Relaxed surfaces of LiNi4Co6 (P-3m1)

Miller indices refer to the conventional cell with roughly a = 2.5 Å, c = 22.2 Å. A slab's termination, or an adsorbate's site, needn't be the most stable one. Unless it was free, the lattice is the bulk crystal's, which may come from another functional.

A (0001) slab (12 Co, 2 Li and 8 Ni atoms, net moment 26.7 μB), relaxed in r2SCAN:
22
Lattice="2.4702 0 0 0 4.2786 0 0 0 36.4118" pbc="T T F"
Li 0 3.865 7.195
Ni 0 1.433 9.139
Ni 1.235 3.545 9.243
Co 1.235 0.72 11.176
Co 0 2.853 11.219
Co 0 1.426 13.159
Co 1.235 3.572 13.158
Ni 1.235 0.715 15.192
Ni 0 2.853 15.19
Co 0 1.426 17.226
Co 1.235 3.565 17.226
Co 1.235 0.713 19.185
Co 0 2.853 19.186
Ni 0 1.424 21.219
Ni 1.235 3.565 21.222
Co 1.235 0.713 23.253
Co 0 2.846 23.254
Co 0 1.419 25.235
Co 1.235 3.565 25.193
Ni 0 2.873 27.169
Ni 1.235 0.706 27.273
Li 1.235 2.553 29.217

A (01-11) slab (30 Co, 5 Li and 20 Ni atoms, net moment 68.4 μB), relaxed in r2SCAN with the first 19 atoms held:
55
Lattice="2.4702 0 0 -1.2351 22.4539 0 0 0 24.6231" pbc="T T F"
Co 1.235 12.441 10.444
Ni 0 2.418 10.686
Ni 1.235 8.463 10.824
Co 1.235 4.49 11.204
Co 1.235 18.575 11.289
Ni 1.235 14.603 11.669
Ni 0 20.648 11.807
Co 1.235 10.625 12.05
Co 0 16.695 12.185
Li 0 0.408 12.312
Co 1.235 6.574 12.438
Co 0 12.644 12.573
Ni 1.235 2.621 12.816
Ni 0 8.667 12.954
Co 0 4.694 13.334
Co 0 18.779 13.419
Ni 0 14.806 13.799
Ni 1.235 20.852 13.937
Co 0 10.829 14.18
Co 1.235 18.293 7.116
Li 0 0.194 7.341
Ni 1.235 14.225 7.54
Ni 0 20.304 7.692
Co 1.235 10.206 7.865
Co 0 16.308 7.884
Co 1.235 6.225 8.25
Co 0 12.254 8.294
Ni 1.235 2.309 8.646
Ni 0 8.274 8.687
Co 0 4.309 9.054
Co 0 18.337 9.17
Ni 0 14.404 9.575
Ni 1.235 20.418 9.722
Li 1.235 0.17 9.876
Co 0 10.427 9.906
Co 1.235 16.483 10.045
Co 0 6.376 10.301
Co 1.235 16.893 14.322
Co 0 6.787 14.578
Li 1.235 0.645 14.747
Co 1.235 12.842 14.717
Ni 0 2.851 14.901
Ni 1.235 8.866 15.048
Co 1.235 4.932 15.453
Co 1.235 18.96 15.57
Ni 1.235 14.995 15.936
Ni 0 20.96 15.977
Co 1.235 11.015 16.329
Co 0 17.044 16.373
Co 1.235 6.961 16.74
Co 0 13.063 16.758
Ni 1.235 2.966 16.931
Ni 0 9.044 17.083
Li 0 0.622 17.282
Co 0 4.976 17.507

A (10-11) slab (30 Co, 5 Li and 20 Ni atoms, net moment 68.6 μB), relaxed in r2SCAN:
55
Lattice="2.4702 0 0 1.2351 22.4539 0 0 0 25.0069" pbc="T T F"
Ni 1.235 2.126 7.238
Co 1.235 6.05 7.512
Li 2.47 22.014 7.795
Co 2.47 4.03 7.945
Co 1.235 10.038 7.865
Ni 2.47 7.985 8.314
Ni 1.235 14.038 8.301
Co 1.235 18.07 8.583
Co 2.47 11.966 8.672
Co 2.47 16.012 9.033
Ni 2.47 1.792 9.202
Ni 2.47 19.939 9.452
Co 2.47 5.819 9.558
Co 2.47 9.876 9.912
Co 1.235 3.784 10.07
Li 1.235 22.048 10.219
Ni 2.47 13.845 10.342
Ni 1.235 7.781 10.446
Co 2.47 17.795 10.641
Co 1.235 11.754 10.813
Co 1.235 15.807 11.183
Ni 1.235 1.666 11.339
Ni 1.235 19.765 11.543
Co 1.235 5.61 11.685
Co 1.235 9.673 12.056
Co 2.47 3.595 12.224
Ni 1.235 13.653 12.44
Li 2.47 21.842 12.503
Ni 2.47 7.578 12.566
Co 1.235 17.636 12.783
Co 2.47 11.558 12.951
Co 2.47 15.621 13.322
Ni 2.47 1.466 13.464
Ni 2.47 19.565 13.668
Co 2.47 5.424 13.824
Co 2.47 9.477 14.194
Co 1.235 3.436 14.366
Ni 2.47 13.45 14.561
Ni 1.235 7.386 14.665
Li 1.235 21.637 14.788
Co 2.47 17.447 14.937
Co 1.235 11.355 15.095
Co 1.235 15.412 15.449
Ni 1.235 1.292 15.555
Ni 1.235 19.439 15.805
Co 1.235 5.219 15.974
Co 1.235 9.265 16.335
Co 2.47 3.161 16.424
Ni 2.47 7.193 16.706
Ni 1.235 13.246 16.693
Co 2.47 11.194 17.142
Co 1.235 17.201 17.062
Li 2.47 21.671 17.212
Co 2.47 15.181 17.495
Ni 2.47 19.105 17.769

A (10-16) slab (36 Co, 6 Li and 24 Ni atoms, net moment 82 μB), relaxed in r2SCAN:
66
Lattice="2.4702 0 0 0 25.7751 0 0 0 24.1299" pbc="T T F"
Li 0 23.706 6.937
Co 0 2.877 7.034
Ni 1.235 7.493 7.218
Ni 0 0.467 7.314
Co 1.235 5.069 7.403
Co 0 11.978 7.393
Co 0 9.588 7.543
Co 1.235 16.444 7.54
Ni 0 20.98 7.658
Ni 1.235 14.057 7.795
Co 0 18.631 7.879
Co 1.235 1.838 8.828
Ni 0 6.403 9.013
Ni 1.235 25.102 9.031
Li 1.235 22.629 9.095
Co 0 3.945 9.175
Co 1.235 10.927 9.168
Co 1.235 8.528 9.392
Co 0 15.478 9.384
Ni 1.235 19.979 9.476
Ni 0 13.023 9.616
Co 1.235 17.524 9.681
Co 0 0.75 10.673
Ni 1.235 5.314 10.846
Ni 0 24.083 10.935
Co 1.235 2.831 11.025
Co 0 9.84 11.03
Li 0 21.534 11.095
Co 0 7.431 11.26
Co 1.235 14.426 11.253
Ni 0 18.925 11.331
Ni 1.235 11.952 11.451
Co 0 16.488 11.582
Co 1.235 25.475 12.548
Ni 0 4.235 12.678
Ni 1.235 23.037 12.799
Co 0 1.761 12.877
Co 1.235 8.756 12.869
Li 1.235 20.428 13.035
Co 1.235 6.347 13.1
Co 0 13.356 13.105
Ni 1.235 17.879 13.195
Ni 0 10.873 13.283
Co 1.235 15.437 13.457
Co 0 24.438 14.449
Ni 1.235 3.164 14.514
Co 1.235 0.709 14.746
Co 0 7.659 14.738
Ni 0 21.983 14.654
Co 0 5.26 14.962
Co 1.235 12.242 14.954
Li 0 19.333 15.035
Ni 1.235 9.784 15.117
Ni 0 16.86 15.099
Co 0 14.349 15.302
Ni 0 2.13 16.335
Co 1.235 23.331 16.251
Ni 1.235 20.982 16.472
Co 1.235 6.599 16.587
Co 0 25.518 16.59
Co 1.235 4.209 16.737
Co 0 11.118 16.727
Ni 1.235 15.72 16.816
Ni 0 8.694 16.912
Co 1.235 13.31 17.096
Li 1.235 18.257 17.193

A (01-13) slab (30 Co, 5 Li and 20 Ni atoms, net moment 68.6 μB), relaxed in r2SCAN:
55
Lattice="2.4702 0 0 -1.2351 23.2549 0 0 0 24.2957" pbc="T T F"
Co 1.235 6.19 7.015
Ni 0 8.275 7.184
Li 0 0.075 7.263
Co 0 10.578 7.958
Co 1.235 19.044 7.956
Ni 1.235 2.387 8.142
Co 0 4.433 8.145
Co 1.235 12.797 8.159
Ni 0 21.13 8.169
Co 0 6.699 9.01
Ni 1.235 15.082 8.957
Co 0 17.209 9.035
Ni 1.235 8.874 9.189
Li 1.235 0.494 9.766
Co 1.235 11.212 9.959
Co 0 19.433 9.97
Ni 0 2.845 10.128
Co 1.235 4.995 10.203
Co 0 13.311 10.165
Ni 1.235 21.566 10.155
Ni 0 15.616 10.999
Co 1.235 7.291 11.087
Co 1.235 17.742 11.135
Ni 0 9.44 11.236
Co 0 11.769 12.04
Co 1.235 20.023 12.028
Li 0 1.181 12.148
Ni 1.235 3.465 12.145
Ni 0 22.151 12.151
Co 0 5.593 12.268
Co 1.235 13.847 12.256
Ni 1.235 16.176 13.059
Co 0 7.874 13.16
Co 0 18.326 13.209
Ni 1.235 10.001 13.296
Ni 0 4.05 14.141
Co 1.235 12.305 14.131
Co 0 20.621 14.092
Ni 1.235 22.771 14.168
Co 1.235 6.184 14.326
Co 0 14.404 14.337
Li 1.235 1.867 14.53
Ni 0 16.742 15.107
Co 1.235 8.407 15.26
Ni 0 10.534 15.339
Co 1.235 18.917 15.285
Ni 1.235 4.487 16.127
Co 0 12.819 16.137
Co 1.235 21.183 16.151
Ni 0 23.229 16.154
Co 0 6.572 16.339
Co 1.235 15.039 16.338
Li 0 2.287 17.033
Ni 1.235 17.341 17.111
Co 0 19.426 17.281

A (10-10) slab (30 Co, 5 Li and 20 Ni atoms, net moment 68.4 μB), relaxed in r2SCAN with the first 17 atoms held:
55
Lattice="2.4702 0 0 0 22.3518 0 0 0 24.0433" pbc="T T F"
Co 1.235 4.17 10.595
Ni 1.235 8.16 10.595
Co 1.235 12.156 10.595
Co 1.235 16.225 10.595
Ni 1.235 20.196 10.595
Li 0 0 11.309
Ni 1.235 2.156 12.022
Co 1.235 6.127 12.022
Co 1.235 10.196 12.022
Ni 1.235 14.192 12.022
Co 1.235 18.182 12.022
Co 0 4.17 12.735
Ni 0 8.16 12.735
Co 0 12.156 12.735
Co 0 16.225 12.735
Ni 0 20.196 12.735
Li 1.235 0 13.448
Li 0 22.188 6.748
Co 1.235 6.145 7.825
Co 1.235 10.166 7.82
Co 1.235 18.246 7.801
Ni 1.235 2.146 7.87
Ni 1.235 14.198 7.872
Co 0 4.142 8.435
Ni 0 8.158 8.448
Co 0 12.166 8.44
Co 0 16.234 8.431
Ni 0 20.196 8.49
Li 1.235 0.007 9.075
Ni 0 2.14 9.914
Co 0 6.12 9.872
Co 0 10.198 9.87
Ni 0 14.194 9.92
Co 0 18.162 9.872
Ni 0 2.174 14.148
Co 0 6.152 14.16
Co 0 10.205 14.166
Ni 0 14.174 14.156
Co 0 18.176 14.17
Ni 1.235 8.179 14.839
Co 1.235 4.237 14.869
Co 1.235 12.149 14.891
Co 1.235 16.194 14.866
Ni 1.235 20.227 14.867
Li 0 0.01 16.049
Ni 1.235 2.272 16.2
Co 1.235 6.169 16.318
Co 1.235 10.194 16.32
Ni 1.235 14.164 16.303
Co 1.235 18.101 16.294
Ni 0 8.183 16.899
Co 0 16.149 16.935
Ni 0 20.003 16.887
Co 0 4.19 16.955
Co 0 12.176 16.952

A (01-17) slab (36 Co, 6 Li and 24 Ni atoms, net moment 82.1 μB), relaxed in r2SCAN:
66
Lattice="2.4702 0 0 -1.2351 26.9045 0 0 0 25.2862" pbc="T T F"
Ni 0 17.544 7.144
Li 0 20.13 7.169
Co 1.235 13.087 7.535
Co 1.235 15.489 7.547
Co 0 8.609 7.961
Ni 0 11.027 8.058
Ni 1.235 4.002 8.449
Co 1.235 6.45 8.477
Ni 1.235 18.792 8.827
Co 0 1.926 8.915
Co 1.235 26.424 8.93
Co 0 14.261 9.246
Co 0 16.685 9.348
Li 1.235 21.947 9.409
Ni 0 24.454 9.502
Co 1.235 9.708 9.725
Ni 1.235 12.189 9.799
Ni 0 5.209 10.164
Co 0 7.677 10.186
Co 1.235 0.693 10.616
Ni 0 19.933 10.576
Co 1.235 3.107 10.681
Co 1.235 15.457 11.033
Co 1.235 17.867 11.125
Ni 1.235 25.537 11.241
Co 0 10.897 11.514
Ni 0 13.378 11.571
Li 0 23.225 11.64
Ni 1.235 6.391 11.939
Co 1.235 8.861 11.99
Ni 1.235 21.079 12.315
Co 0 1.894 12.395
Co 0 4.311 12.475
Co 0 16.639 12.811
Co 0 19.057 12.891
Ni 0 26.776 12.971
Co 1.235 12.09 13.296
Ni 1.235 14.56 13.347
Li 1.235 24.631 13.647
Ni 0 7.573 13.716
Co 0 10.054 13.772
Ni 0 22.318 14.045
Co 1.235 3.084 14.162
Co 1.235 5.494 14.253
Co 1.235 17.844 14.606
Ni 0 1.018 14.71
Co 1.235 20.258 14.67
Co 0 13.274 15.101
Ni 0 15.742 15.122
Ni 1.235 8.762 15.487
Co 1.235 11.243 15.562
Ni 1.235 23.402 15.784
Co 0 4.266 15.938
Li 0 25.908 15.877
Co 0 6.69 16.04
Co 0 19.025 16.371
Co 0 21.431 16.357
Ni 1.235 2.159 16.459
Co 1.235 14.501 16.809
Ni 1.235 16.949 16.837
Ni 0 9.924 17.229
Co 0 12.342 17.325
Co 1.235 5.462 17.739
Co 1.235 7.863 17.751
Li 0 0.821 18.117
Ni 0 3.407 18.142

A (10-15) slab (36 Co, 6 Li and 24 Ni atoms, net moment 82.1 μB), relaxed in r2SCAN:
66
Lattice="2.4702 0 0 1.2351 24.7793 0 0 0 25.6688" pbc="T T F"
Ni 2.47 6.8 7.113
Co 1.235 2.195 7.268
Co 1.235 8.878 7.316
Co 2.47 4.401 7.471
Li 2.47 22.038 7.518
Ni 2.47 24.596 7.718
Ni 2.47 19.387 8.437
Co 1.235 14.85 8.644
Co 2.47 10.394 8.749
Co 2.47 17.059 8.824
Ni 1.235 5.853 8.984
Ni 1.235 12.482 9.043
Co 2.47 1.294 9.135
Co 2.47 8.016 9.189
Co 1.235 3.419 9.323
Ni 1.235 23.59 9.517
Li 1.235 21.134 9.757
Ni 1.235 18.515 10.321
Co 2.47 14.002 10.548
Co 1.235 9.455 10.691
Co 1.235 16.075 10.698
Ni 2.47 4.907 10.889
Ni 2.47 11.578 10.956
Co 1.235 0.345 11.053
Co 1.235 7.058 11.133
Co 2.47 2.443 11.251
Ni 2.47 22.713 11.49
Li 2.47 20.186 11.831
Ni 2.47 17.594 12.242
Co 1.235 13.102 12.49
Co 2.47 8.511 12.62
Co 2.47 15.18 12.665
Ni 1.235 3.965 12.794
Ni 1.235 10.656 12.875
Co 2.47 6.11 13.049
Co 1.235 24.221 13.004
Co 1.235 1.519 13.179
Ni 1.235 21.807 13.427
Li 1.235 19.215 13.838
Ni 1.235 16.688 14.178
Co 2.47 12.178 14.418
Co 1.235 7.563 14.536
Co 1.235 14.276 14.616
Ni 2.47 3.043 14.713
Ni 2.47 9.714 14.78
Co 1.235 5.166 14.978
Co 2.47 23.326 14.971
Co 2.47 0.619 15.121
Ni 2.47 20.885 15.348
Li 2.47 18.266 15.912
Ni 2.47 15.811 16.152
Co 1.235 11.203 16.346
Co 2.47 6.605 16.48
Co 2.47 13.327 16.534
Ni 1.235 2.139 16.626
Ni 1.235 8.768 16.685
Co 1.235 22.342 16.845
Co 2.47 4.227 16.92
Co 2.47 24.55 17.025
Ni 1.235 20.013 17.232
Ni 1.235 14.804 17.951
Co 2.47 10.221 18.198
Li 1.235 17.362 18.151
Co 1.235 5.744 18.353
Co 1.235 12.427 18.4
Ni 2.47 7.821 18.556

A (01-15) slab (36 Co, 6 Li and 24 Ni atoms, net moment 82.1 μB), relaxed in r2SCAN:
66
Lattice="2.4702 0 0 -1.2351 24.7793 0 0 0 24.7355" pbc="T T F"
Li 1.235 24.711 6.786
Co 0 4.404 7.11
Ni 1.235 2.365 7.343
Ni 1.235 8.901 7.292
Co 0 6.779 7.446
Co 0 13.538 7.468
Co 1.235 11.314 7.666
Co 1.235 18.048 7.673
Ni 0 15.927 7.903
Ni 0 22.582 7.932
Co 1.235 20.448 8.021
Co 1.235 5.311 8.953
Li 1.235 0.756 9.174
Ni 0 3.171 9.233
Ni 0 9.842 9.162
Co 1.235 7.684 9.37
Co 1.235 14.376 9.362
Co 0 12.286 9.526
Co 0 18.939 9.528
Ni 1.235 16.811 9.798
Ni 1.235 23.403 9.791
Co 0 21.281 9.995
Co 0 6.239 10.89
Ni 1.235 4.13 11.148
Ni 1.235 10.761 11.082
Li 0 1.805 11.316
Co 0 8.624 11.318
Co 0 15.28 11.312
Co 1.235 13.199 11.482
Co 1.235 19.847 11.489
Ni 0 17.721 11.723
Ni 0 24.349 11.678
Co 1.235 22.229 11.925
Co 1.235 7.168 12.81
Ni 0 11.676 13.012
Ni 0 5.048 13.058
Co 1.235 9.55 13.246
Co 1.235 16.198 13.253
Li 1.235 2.812 13.42
Co 0 14.116 13.424
Co 0 20.773 13.417
Ni 0 0.488 13.588
Ni 1.235 18.635 13.654
Co 0 23.158 13.846
Co 0 8.115 14.741
Ni 1.235 5.994 14.945
Ni 1.235 12.585 14.937
Co 0 10.458 15.208
Co 0 17.111 15.21
Co 1.235 15.021 15.373
Co 1.235 21.712 15.366
Ni 1.235 1.446 15.502
Li 0 3.862 15.561
Ni 0 19.555 15.574
Co 1.235 24.086 15.782
Co 1.235 8.949 16.714
Ni 0 6.815 16.804
Ni 0 13.469 16.833
Co 1.235 11.349 17.062
Co 1.235 18.082 17.069
Co 0 15.858 17.267
Co 0 22.617 17.29
Ni 0 2.253 17.392
Ni 1.235 20.495 17.444
Co 1.235 0.214 17.626
Li 1.235 4.685 17.95

A (10-15) slab (36 Co, 6 Li and 24 Ni atoms, net moment 81.9 μB), relaxed in r2SCAN with the first 24 atoms held:
66
Lattice="2.4702 0 0 1.2351 24.7793 0 0 0 25.4228" pbc="T T F"
Ni 1.235 16.679 10.674
Co 2.47 12.173 10.889
Co 1.235 7.579 11.063
Co 1.235 14.246 11.091
Ni 2.47 3.051 11.268
Ni 2.47 9.723 11.298
Co 1.235 5.195 11.503
Co 2.47 23.308 11.475
Co 2.47 0.601 11.676
Ni 2.47 20.875 11.892
Li 2.47 18.315 12.248
Ni 2.47 15.755 12.604
Co 1.235 11.249 12.819
Co 2.47 6.656 12.992
Co 2.47 13.323 13.021
Ni 1.235 2.128 13.197
Ni 1.235 8.8 13.228
Co 2.47 4.272 13.433
Co 1.235 22.384 13.404
Co 2.47 24.457 13.606
Ni 1.235 19.952 13.821
Li 1.235 17.392 14.177
Ni 1.235 14.832 14.533
Co 2.47 10.326 14.749
Co 2.47 13.973 7.085
Co 1.235 9.438 7.263
Co 1.235 16.099 7.3
Ni 2.47 4.933 7.469
Ni 2.47 11.562 7.487
Co 1.235 7.056 7.611
Co 1.235 0.328 7.665
Co 2.47 2.531 7.861
Li 2.47 20.112 7.885
Ni 2.47 22.732 8.127
Ni 2.47 17.561 8.763
Co 1.235 13.087 8.965
Co 2.47 8.518 9.117
Co 2.47 15.148 9.144
Ni 1.235 3.991 9.35
Ni 1.235 10.649 9.375
Co 2.47 6.141 9.543
Co 1.235 24.222 9.54
Co 1.235 1.552 9.724
Ni 1.235 21.754 9.931
Li 1.235 19.303 10.174
Co 1.235 5.723 14.952
Co 1.235 12.397 14.983
Ni 2.47 1.209 15.117
Ni 2.47 7.88 15.144
Co 1.235 3.342 15.378
Co 2.47 21.476 15.371
Co 1.235 23.544 15.535
Ni 2.47 19.03 15.735
Li 2.47 16.428 16.253
Ni 2.47 13.979 16.491
Co 1.235 9.353 16.634
Co 2.47 4.809 16.881
Co 2.47 11.42 16.892
Ni 1.235 0.306 17.004
Ni 1.235 6.934 17.023
Co 2.47 2.426 17.228
Co 1.235 20.486 17.238
Co 2.47 22.703 17.431
Ni 1.235 18.151 17.614
Ni 1.235 12.948 18.205
Li 1.235 15.507 18.48

A (01-12) slab (30 Co, 5 Li and 20 Ni atoms, net moment 68.3 μB), relaxed in r2SCAN with the first 19 atoms held:
55
Lattice="2.4702 0 0 0 22.7576 0 0 0 24.2978" pbc="T T F"
Co 0 4.364 10.365
Co 0 10.55 10.633
Co 1.235 12.61 10.964
Co 1.235 18.796 11.232
Co 0 6.554 11.398
Ni 0 20.909 11.554
Ni 1.235 8.685 11.716
Li 1.235 0.402 11.849
Ni 1.235 14.877 11.983
Ni 0 2.653 12.144
Co 0 17.008 12.301
Co 1.235 4.766 12.466
Co 1.235 10.952 12.734
Co 0 13.012 13.066
Co 0 19.198 13.333
Co 1.235 6.956 13.499
Ni 1.235 21.311 13.655
Ni 0 9.087 13.817
Li 0 0.804 13.95
Li 1.235 22.484 6.941
Co 1.235 18.114 7.104
Co 0 5.818 7.249
Ni 0 20.17 7.487
Ni 1.235 7.88 7.593
Ni 1.235 14.102 7.905
Ni 0 1.952 8.044
Co 0 16.211 8.057
Co 1.235 3.983 8.248
Co 1.235 10.116 8.57
Co 0 12.213 8.84
Co 0 18.357 9.145
Co 1.235 6.154 9.281
Ni 1.235 20.481 9.497
Li 0 22.691 9.462
Ni 0 8.301 9.638
Ni 0 14.477 9.915
Ni 1.235 2.238 10.066
Co 1.235 16.593 10.191
Ni 0 15.269 14.087
Ni 1.235 3.057 14.222
Co 1.235 17.404 14.41
Co 0 5.202 14.555
Co 0 11.337 14.827
Co 1.235 13.395 15.174
Co 1.235 19.582 15.464
Co 0 7.372 15.633
Ni 0 21.625 15.64
Ni 1.235 9.479 15.893
Ni 0 3.454 16.224
Ni 1.235 15.655 16.192
Co 0 17.74 16.437
Li 1.235 1.13 16.544
Co 1.235 5.502 16.599
Co 1.235 11.706 16.865
Co 0 13.794 17.191

A (10-12) slab (30 Co, 5 Li and 20 Ni atoms, net moment 68.5 μB), relaxed in r2SCAN with the first 22 atoms held:
55
Lattice="2.4702 0 0 0 22.7576 0 0 0 25.0451" pbc="T T F"
Co 0 9.478 10.643
Ni 1.235 7.344 10.96
Ni 0 19.568 11.122
Ni 1.235 1.179 11.232
Ni 0 13.402 11.394
Co 1.235 11.269 11.712
Co 1.235 5.079 11.979
Co 0 17.322 12.144
Li 1.235 21.551 12.228
Co 0 3.023 12.311
Co 1.235 15.265 12.477
Co 1.235 9.075 12.744
Ni 0 6.942 13.062
Ni 1.235 19.166 13.223
Ni 0 0.776 13.333
Ni 1.235 13 13.495
Co 0 10.867 13.813
Co 0 4.677 14.08
Co 1.235 16.919 14.245
Li 0 21.149 14.329
Co 1.235 2.621 14.412
Co 0 14.863 14.578
Ni 1.235 2.032 7.201
Li 1.235 22.186 7.568
Co 1.235 5.908 7.866
Co 0 18.141 8.012
Co 0 3.855 8.099
Co 1.235 16.038 8.344
Co 1.235 9.842 8.621
Ni 0 7.756 8.858
Ni 0 1.499 9.123
Ni 1.235 19.927 9.051
Ni 1.235 13.794 9.313
Co 0 11.689 9.592
Co 0 5.481 9.88
Co 1.235 17.686 10.036
Li 0 21.968 9.975
Co 1.235 3.407 10.186
Co 0 15.642 10.382
Co 0 8.675 14.852
Ni 1.235 6.546 15.126
Ni 0 18.842 15.316
Ni 1.235 0.383 15.39
Ni 0 12.605 15.574
Co 1.235 10.453 15.937
Co 1.235 4.253 16.195
Co 0 2.159 16.437
Co 0 16.487 16.351
Co 1.235 14.424 16.643
Li 1.235 20.901 16.785
Co 1.235 8.259 16.962
Ni 0 6.15 17.132
Ni 1.235 18.305 17.241
Ni 1.235 12.166 17.618
Co 0 10.104 17.967
